Relaxed surfaces of Zn2Mg3Pd3 (R3m)

Miller indices refer to the conventional cell with roughly a = 8.9 Å, c = 5.4 Å. A slab's termination, or an adsorbate's site, needn't be the most stable one. Unless it was free, the lattice is the bulk crystal's, which may come from another functional.

A (10-11) slab (6 Mg, 6 Pd and 4 Zn atoms), relaxed in RPBE with the first 8 atoms held:
16
Lattice="5.5423 0 0 -1.8215 5.2345 0 0 0 21.4577" pbc="T T F"
Zn 2.904 4.085 9.307
Pd 0.809 1.138 9.611
Mg 3.584 1.371 9.733
Mg 0.117 3.835 9.733
Zn 1.898 2.67 11.724
Mg 3.584 5.041 11.882
Pd 2.63 0.028 12.025
Pd -0.838 2.494 12.025
Zn 0.07 0.098 7.203
Mg 1.787 2.513 7.176
Pd 4.556 2.673 7.551
Pd 1.028 5.181 7.551
Zn 1.053 1.482 13.964
Pd 2.591 3.645 14.011
Mg 3.814 1.109 14.339
Mg -0.206 3.967 14.339

A (10-11) slab (6 Mg, 6 Pd and 4 Zn atoms), relaxed in RPBE with the first 8 atoms held:
16
Lattice="5.5423 0 0 -1.8215 5.2345 0 0 0 21.4577" pbc="T T F"
Mg 3.814 1.109 5.869
Mg -0.206 3.967 5.869
Zn 1.053 1.482 6.244
Pd 2.591 3.645 6.196
Pd 2.63 0.028 8.183
Pd -0.838 2.494 8.183
Mg 3.584 5.041 8.326
Zn 1.898 2.67 8.483
Pd 0.887 1.248 10.522
Mg 3.649 1.258 10.459
Mg -0.011 3.859 10.459
Zn 2.738 3.851 10.904
Pd 4.501 2.604 12.636
Pd 0.98 5.107 12.636
Zn 0.027 0.038 12.862
Mg 1.723 2.423 13.082

A (10-11) slab (6 Mg, 6 Pd and 4 Zn atoms), relaxed in RPBE with the first 8 atoms held:
16
Lattice="5.5423 0 0 -1.8215 5.2345 0 0 0 21.4577" pbc="T T F"
Mg 1.787 2.513 5.926
Zn 0.07 0.098 5.953
Pd 4.556 2.673 6.301
Pd 1.028 5.181 6.301
Zn 2.904 4.085 8.057
Pd 0.809 1.138 8.361
Mg 3.584 1.371 8.483
Mg 0.117 3.835 8.483
Zn 1.813 2.55 10.601
Mg 0.027 0.038 10.678
Pd 4.547 2.594 10.688
Pd 0.955 5.147 10.688
Pd 2.815 3.961 12.74
Mg 3.308 1.289 12.96
Mg 0.13 3.548 12.96
Zn 0.494 0.695 13.649

A (10-11) slab with OH added as an adsorbate (1 H, 6 Mg, 1 O, 6 Pd and 4 Zn atoms), relaxed in RPBE with the first 8 atoms held:
18
Lattice="5.5423 0 0 -1.8215 5.2345 0 0 0 21.4577" pbc="T T F"
Mg 3.814 1.109 5.869
Mg -0.206 3.967 5.869
Zn 1.053 1.482 6.244
Pd 2.591 3.645 6.196
Pd 2.63 0.028 8.183
Pd -0.838 2.494 8.183
Mg 3.584 5.041 8.326
Zn 1.898 2.67 8.483
Mg 3.583 1.339 10.417
Mg 0.092 3.821 10.422
Pd 0.824 1.152 10.631
Zn 2.862 4.017 10.942
Pd 4.44 2.706 12.566
Pd 1.092 5.105 12.559
Zn 0.031 0.041 13.072
Mg 1.728 2.455 13.197
O 0.82 1.28 14.523
H 0.202 1.529 15.228
